Relaxed structures: Fm-3m Al(111) on P-3m1 CaMg2Sb2(0001)

19 cells of Al(111) on 7 of CaMg2Sb2(0001), with [2-53] along [5-4-10]; the film is strained by +0.4% and +0.4% in the plane and −0.1% along its normal. The learned potential PET-MAD placed the film on the substrate, for up to three pairs of terminations. DFT then relaxed up to 6 Å on each side of the interface, with the rest of the substrate held and the rest of the film rigid, and the same atoms of each slab alone.

The interface (Al114Ca21Mg42Sb42), relaxed in r2SCAN+rVV10:
219
Lattice="-2.3259 12.0857 0 -9.3036 -8.0572 0 0 0 48" pbc="T T F"
Mg -9.306 -2.681 6.863
Mg -4.655 -2.681 6.863
Mg -6.981 1.347 6.863
Mg -2.329 1.347 6.863
Mg -9.306 5.376 6.863
Mg -4.655 5.376 6.863
Mg -2.329 9.404 6.863
Sb -9.305 -5.368 7.457
Sb -6.979 -1.34 7.457
Sb -2.327 -1.34 7.457
Sb -9.305 2.689 7.457
Sb -4.653 2.689 7.457
Sb -6.979 6.717 7.457
Sb -2.327 6.717 7.457
Ca -9.3 -8.055 9.414
Ca -6.974 -4.027 9.414
Ca -9.3 0.002 9.414
Ca -4.648 0.002 9.414
Ca -6.974 4.031 9.414
Ca -2.322 4.031 9.414
Ca -4.648 8.059 9.414
Sb -9.304 -2.686 11.24
Sb -4.652 -2.686 11.24
Sb -6.978 1.343 11.24
Sb -2.326 1.343 11.24
Sb -9.304 5.371 11.24
Sb -4.652 5.371 11.24
Sb -2.326 9.4 11.24
Mg -9.304 -5.371 12.168
Mg -6.978 -1.343 12.168
Mg -2.326 -1.343 12.168
Mg -9.304 2.686 12.168
Mg -4.652 2.686 12.168
Mg -6.978 6.714 12.168
Mg -2.326 6.714 12.168
Mg -9.304 -2.686 14.146
Mg -4.652 -2.686 14.146
Mg -6.978 1.343 14.146
Mg -2.326 1.343 14.146
Mg -9.304 5.371 14.146
Mg -4.652 5.371 14.146
Mg -2.326 9.4 14.146
Sb -9.304 -5.371 15.073
Sb -6.978 -1.343 15.073
Sb -2.326 -1.343 15.073
Sb -9.304 2.686 15.073
Sb -4.652 2.686 15.073
Sb -6.978 6.714 15.073
Sb -2.326 6.714 15.073
Ca -6.978 -4.029 16.926
Ca -9.304 0 16.926
Ca -4.652 0 16.926
Ca 0 0 16.926
Ca -6.978 4.029 16.926
Ca -2.326 4.029 16.926
Ca -4.652 8.057 16.926
Sb -9.304 -2.686 18.778
Sb -4.652 -2.686 18.778
Sb -6.978 1.343 18.778
Sb -2.326 1.343 18.778
Sb -9.304 5.371 18.778
Sb -4.652 5.371 18.778
Sb -2.326 9.4 18.778
Mg -9.304 -5.371 19.706
Mg -6.978 -1.343 19.706
Mg -2.326 -1.343 19.706
Mg -9.304 2.686 19.706
Mg -4.652 2.686 19.706
Mg -6.978 6.714 19.706
Mg -2.326 6.714 19.706
Mg -9.304 -2.686 21.684
Mg -4.652 -2.686 21.684
Mg -6.978 1.343 21.684
Mg -2.326 1.343 21.684
Mg -9.304 5.371 21.684
Mg -4.652 5.371 21.684
Mg -2.326 9.4 21.684
Sb -9.304 -5.373 22.609
Sb -6.983 -1.338 22.601
Sb -2.319 -1.338 22.6
Sb -9.305 2.685 22.633
Sb -4.652 2.684 22.605
Sb -6.982 6.708 22.593
Sb -2.323 6.715 22.605
Ca -6.992 -4.028 24.408
Ca -9.309 -0.031 24.448
Ca -4.643 0.017 24.415
Ca -0.027 0.026 24.448
Ca -6.948 4.037 24.436
Ca -2.33 4.025 24.447
Ca -4.655 8.044 24.396
Sb -4.657 -2.682 26.098
Sb -9.323 -2.708 26.326
Sb -6.992 1.281 26.34
Sb -2.344 1.364 26.339
Sb -9.227 5.385 26.328
Sb -4.641 5.385 26.258
Sb -2.373 9.447 26.316
Mg -9.287 -5.409 27.147
Mg -6.922 -1.446 27.11
Mg -2.45 -1.352 27.12
Mg -9.309 2.686 27.096
Mg -2.323 6.728 27.134
Mg -6.902 6.823 27.114
Mg -4.686 2.736 27.171
Al -7.131 0.771 29.24
Al -8.671 5.376 29.223
Al -2.603 9.8 29.201
Al -1.809 2.4 29.539
Al -1.123 5.147 29.509
Al -3.821 4.347 29.619
Al -9.002 -7.588 29.721
Al -5.702 -3.954 29.683
Al -5.081 -1.174 29.661
Al -9.816 -0.111 29.71
Al -6.576 3.51 29.71
Al -5.3 8.972 29.686
Al -8.352 -4.793 29.804
Al -7.764 -2.011 29.786
Al -2.344 -0.359 29.793
Al -4.473 1.541 29.809
Al -5.949 6.217 29.762
Al -3.238 7.095 29.808
Al -9.232 2.634 29.873
Al -7.871 -6.377 32.022
Al -9.979 -4.459 32.011
Al -4.577 -2.759 32.027
Al -9.376 -1.698 32.026
Al -6.645 -0.829 32.015
Al -1.254 0.862 32.042
Al -8.717 1.039 32.048
Al -6.064 1.901 32.022
Al -3.351 2.766 32.019
Al -10.851 2.959 32.041
Al -5.43 4.644 32.038
Al -2.723 5.5 32.026
Al -7.536 6.564 32.01
Al -2.112 8.284 32.026
Al -4.194 10.155 32.02
Al -7.254 -3.597 32.069
Al -3.963 -0.022 32.066
Al -8.117 3.843 32.051
Al -4.84 7.423 32.061
Al -9.46 -6.02 34.33
Al -6.767 -5.171 34.33
Al -8.848 -3.263 34.33
Al -6.155 -2.415 34.33
Al -3.462 -1.567 34.33
Al -8.236 -0.507 34.33
Al -5.543 0.341 34.33
Al -2.849 1.19 34.33
Al -10.317 1.402 34.33
Al -7.624 2.25 34.33
Al -4.931 3.098 34.33
Al -2.237 3.946 34.33
Al -9.705 4.158 34.33
Al -7.012 5.006 34.33
Al -4.318 5.854 34.33
Al -1.625 6.702 34.33
Al -6.399 7.762 34.33
Al -3.706 8.611 34.33
Al -3.094 11.367 34.33
Al -8.97 -7.574 36.624
Al -8.358 -4.818 36.624
Al -5.665 -3.97 36.624
Al -7.746 -2.062 36.624
Al -5.053 -1.213 36.624
Al -2.36 -0.365 36.624
Al -9.827 -0.153 36.624
Al -7.134 0.695 36.624
Al -4.441 1.543 36.624
Al -1.748 2.391 36.624
Al -9.215 2.603 36.624
Al -6.522 3.451 36.624
Al -3.829 4.299 36.624
Al -1.136 5.147 36.624
Al -8.603 5.359 36.624
Al -5.91 6.208 36.624
Al -3.217 7.056 36.624
Al -5.298 8.964 36.624
Al -2.605 9.812 36.624
Al -7.863 -6.372 38.913
Al -9.944 -4.463 38.913
Al -7.251 -3.615 38.913
Al -4.557 -2.767 38.913
Al -9.332 -1.707 38.913
Al -6.638 -0.859 38.913
Al -3.945 -0.011 38.913
Al -1.252 0.837 38.913
Al -8.72 1.049 38.913
Al -6.026 1.897 38.913
Al -3.333 2.745 38.913
Al -10.8 2.957 38.913
Al -8.107 3.806 38.913
Al -5.414 4.654 38.913
Al -2.721 5.502 38.913
Al -7.495 6.562 38.913
Al -4.802 7.41 38.913
Al -2.109 8.258 38.913
Al -4.19 10.167 38.913
Al -9.449 -6.023 41.227
Al -6.756 -5.175 41.227
Al -8.837 -3.267 41.227
Al -6.144 -2.419 41.227
Al -3.451 -1.57 41.227
Al -8.225 -0.51 41.227
Al -5.532 0.338 41.227
Al -2.839 1.186 41.227
Al -10.306 1.398 41.227
Al -7.613 2.246 41.227
Al -4.92 3.094 41.227
Al -2.227 3.942 41.227
Al -9.694 4.154 41.227
Al -7.001 5.003 41.227
Al -4.308 5.851 41.227
Al -1.615 6.699 41.227
Al -6.389 7.759 41.227
Al -3.696 8.607 41.227
Al -3.084 11.364 41.227

The strained slab of Fm-3m Al(111) alone (Al114), relaxed in r2SCAN+rVV10:
114
Lattice="-2.3259 12.0857 0 -9.3036 -8.0572 0 0 0 25.6" pbc="T T F"
Al -8.995 -7.535 7.008
Al -8.383 -4.779 7.008
Al -5.69 -3.931 7.008
Al -7.771 -2.022 7.008
Al -5.078 -1.174 7.008
Al -2.385 -0.326 7.008
Al -9.852 -0.114 7.008
Al -7.159 0.734 7.009
Al -4.466 1.582 7.008
Al -1.772 2.43 7.008
Al -9.24 2.642 7.008
Al -6.547 3.49 7.008
Al -3.854 4.339 7.008
Al -1.16 5.187 7.008
Al -8.628 5.399 7.008
Al -5.935 6.247 7.008
Al -3.241 7.095 7.008
Al -5.323 9.003 7.008
Al -2.629 9.851 7.009
Al -7.888 -6.345 9.357
Al -9.969 -4.437 9.357
Al -7.276 -3.589 9.357
Al -4.583 -2.741 9.357
Al -9.357 -1.681 9.357
Al -6.664 -0.833 9.356
Al -3.971 0.015 9.357
Al -1.277 0.864 9.357
Al -8.745 1.076 9.357
Al -6.052 1.924 9.356
Al -3.358 2.772 9.356
Al -10.826 2.984 9.357
Al -8.133 3.832 9.357
Al -5.44 4.68 9.356
Al -2.747 5.528 9.357
Al -7.521 6.588 9.357
Al -4.827 7.436 9.357
Al -2.134 8.285 9.357
Al -4.215 10.193 9.357
Al -9.475 -5.994 11.654
Al -6.782 -5.146 11.654
Al -8.863 -3.238 11.654
Al -6.17 -2.39 11.654
Al -3.476 -1.542 11.654
Al -8.251 -0.482 11.654
Al -5.558 0.366 11.654
Al -2.864 1.215 11.654
Al -10.332 1.427 11.654
Al -7.639 2.275 11.654
Al -4.945 3.123 11.654
Al -2.252 3.971 11.654
Al -9.72 4.183 11.654
Al -7.027 5.031 11.654
Al -4.333 5.879 11.654
Al -1.64 6.727 11.654
Al -6.414 7.788 11.654
Al -3.721 8.636 11.654
Al -3.109 11.392 11.654
Al -8.985 -7.549 13.947
Al -8.373 -4.793 13.947
Al -5.68 -3.945 13.947
Al -7.761 -2.037 13.947
Al -5.068 -1.188 13.947
Al -2.375 -0.34 13.947
Al -9.842 -0.128 13.947
Al -7.149 0.72 13.947
Al -4.456 1.568 13.947
Al -1.763 2.416 13.947
Al -9.23 2.628 13.947
Al -6.537 3.476 13.947
Al -3.844 4.324 13.947
Al -1.15 5.173 13.947
Al -8.618 5.385 13.947
Al -5.925 6.233 13.947
Al -3.232 7.081 13.947
Al -5.313 8.989 13.947
Al -2.62 9.837 13.947
Al -7.877 -6.347 16.238
Al -9.959 -4.438 16.238
Al -7.265 -3.59 16.238
Al -4.572 -2.742 16.238
Al -9.346 -1.682 16.238
Al -6.653 -0.834 16.238
Al -3.96 0.014 16.238
Al -1.267 0.862 16.238
Al -8.734 1.074 16.238
Al -6.041 1.922 16.238
Al -3.348 2.771 16.238
Al -10.815 2.983 16.238
Al -8.122 3.831 16.238
Al -5.429 4.679 16.238
Al -2.736 5.527 16.238
Al -7.51 6.587 16.238
Al -4.817 7.435 16.238
Al -2.124 8.283 16.238
Al -4.205 10.192 16.238
Al -9.464 -5.998 18.551
Al -6.771 -5.15 18.551
Al -8.852 -3.242 18.551
Al -6.159 -2.393 18.551
Al -3.466 -1.545 18.551
Al -8.24 -0.485 18.551
Al -5.547 0.363 18.551
Al -2.854 1.211 18.551
Al -10.321 1.423 18.551
Al -7.628 2.271 18.551
Al -4.935 3.119 18.551
Al -2.242 3.967 18.551
Al -9.709 4.179 18.551
Al -7.016 5.028 18.551
Al -4.323 5.876 18.551
Al -1.63 6.724 18.551
Al -6.404 7.784 18.551
Al -3.711 8.632 18.551
Al -3.099 11.389 18.551
